Relaxed crystal structures

SCl4 (C2/m), relaxed in r2SCAN+D4:
{"group": "I2/m", "cell": {"a": 10.155, "b": 11.437, "c": 5.191, "beta": 72.15}, "sites": [["S", "4i", 0.2149, 0, -0.0492], ["Cl", "4i", 0.175, 0, 0.3547], ["Cl", "4g", 0, 0.1554, 0], ["Cl", "8j", 0.3532, 0.1366, 0.8348]]}

SCl4 (P-1), relaxed in r2SCAN+D4:
{"group": "P-1", "cell": {"a": 9.993, "b": 6.77, "c": 5.483, "alpha": 55.84, "beta": 83.88, "gamma": 70.03}, "sites": [["S", "2i", 0.2042, -0.1016, 0.1212], ["Cl", "2i", 0.1533, -0.2243, 0.539], ["Cl", "2i", 0.9556, 0.3152, 0.913], ["Cl", "2i", 0.3226, 0.1158, 1.0915], ["Cl", "2i", 0.3816, 0.5892, 0.1974]]}

SCl2 (P21), relaxed in r2SCAN+D4:
{"group": "P2_1", "cell": {"a": 8.286, "b": 3.901, "c": 5.096, "beta": 77}, "sites": [["S", "2a", 0.1574, 0, 0.9248], ["Cl", "2a", 0.382, 0.7837, 0.7765], ["Cl", "2a", 0.1774, 0.1683, 0.2929]]}

CSCl6 (P-1), relaxed in r2SCAN+D4:
{"group": "P-1", "cell": {"a": 10.408, "b": 6.319, "c": 6.6, "alpha": 88.6, "beta": 77.97, "gamma": 67.35}, "sites": [["S", "2i", 0.1905, -0.0323, -0.1104], ["C", "2i", 0.2154, 0.0479, 0.2187], ["Cl", "2i", 0.334, 0.1799, 0.1724], ["Cl", "2i", 0.0488, 0.2181, 0.3527], ["Cl", "2i", 0.2838, -0.2165, 0.3206], ["Cl", "2i", -0.0499, 0.2739, -0.0769], ["Cl", "2i", 0.2786, 0.1843, -0.2686], ["Cl", "2i", 0.3874, -0.3318, -0.1656]]}

CSCl6 (P-1), relaxed in r2SCAN+D4:
{"group": "P-1", "cell": {"a": 10.814, "b": 6.002, "c": 9.943, "alpha": 101.67, "beta": 138.35, "gamma": 71.18}, "sites": [["S", "2i", 0.2233, -0.0296, 0.063], ["Cl", "2i", 0.404, -0.2164, 0.3284], ["Cl", "2i", 0.0574, 0.2551, 0.1336], ["Cl", "2i", 0.3736, 0.2055, 0.1519], ["Cl", "2i", 0.3298, -0.2841, -0.0422], ["C", "2i", 0.061, -0.0001, 0.4983], ["Cl", "2i", 0.181, 0.2112, 0.6026], ["Cl", "2i", 0.1016, -0.2165, 0.3849]]}

SCl4 (P-1), relaxed in r2SCAN+D4:
{"group": "P-1", "cell": {"a": 7.859, "b": 7.796, "c": 5.606, "alpha": 60.19, "beta": 91.61, "gamma": 79.86}, "sites": [["S", "2i", 0.2063, -0.2249, 0.1308], ["Cl", "2i", 0.1774, -0.3115, 0.5276], ["Cl", "2i", 0.161, 0.1392, 0.0078], ["Cl", "2i", 0.4687, -0.2415, 0.1328], ["Cl", "2i", 0.2157, -0.5184, 0.176]]}

CSCl6 (P-1), relaxed in r2SCAN+D4:
{"group": "P-1", "cell": {"a": 14.235, "b": 6.71, "c": 5.452, "alpha": 56.87, "beta": 89.84, "gamma": 76.8}, "sites": [["S", "2i", 0.1414, -0.0934, 0.1488], ["Cl", "2i", 0.1047, -0.209, 0.5564], ["Cl", "2i", -0.031, 0.3123, 0.9068], ["Cl", "2i", 0.2267, 0.139, 0.1353], ["Cl", "2i", 0.2589, 0.6201, 0.2429], ["C", "2i", 0.5074, 0.0782, 0.034], ["Cl", "2i", 0.5986, -0.0074, 0.3039], ["Cl", "2i", 0.4367, 0.3756, -0.1447]]}

CS3Cl4 (P-1), relaxed in r2SCAN+D4:
{"group": "P-1", "cell": {"a": 16.191, "b": 6.636, "c": 5.409, "alpha": 56.67, "beta": 82.16, "gamma": 70.74}, "sites": [["S", "2i", 0.1274, -0.1045, 0.1074], ["Cl", "2i", 0.0941, -0.2202, 0.5296], ["Cl", "2i", -0.0276, 0.3174, 0.9141], ["Cl", "2i", 0.2037, 0.1179, 0.0744], ["Cl", "2i", 0.2329, 0.5907, 0.1686], ["C", "2i", 0.3991, 0.1471, 0.6921], ["S", "2i", 0.4122, 0.3307, 0.7651], ["S", "2i", 0.385, 0.9663, 0.6164]]}

CS3Cl4 (P-1), relaxed in r2SCAN+rVV10:
{"group": "P-1", "cell": {"a": 16.132, "b": 6.582, "c": 5.35, "alpha": 56.25, "beta": 81.8, "gamma": 70.14}, "sites": [["S", "2i", 0.1286, -0.1059, 0.1045], ["Cl", "2i", 0.0948, -0.2219, 0.5332], ["Cl", "2i", -0.0282, 0.3231, 0.908], ["Cl", "2i", 0.2053, 0.1166, 0.07], ["Cl", "2i", 0.2348, 0.582, 0.1695], ["C", "2i", 0.4, 0.1395, 0.6971], ["S", "2i", 0.411, 0.3304, 0.7642], ["S", "2i", 0.3879, 0.9518, 0.6269]]}
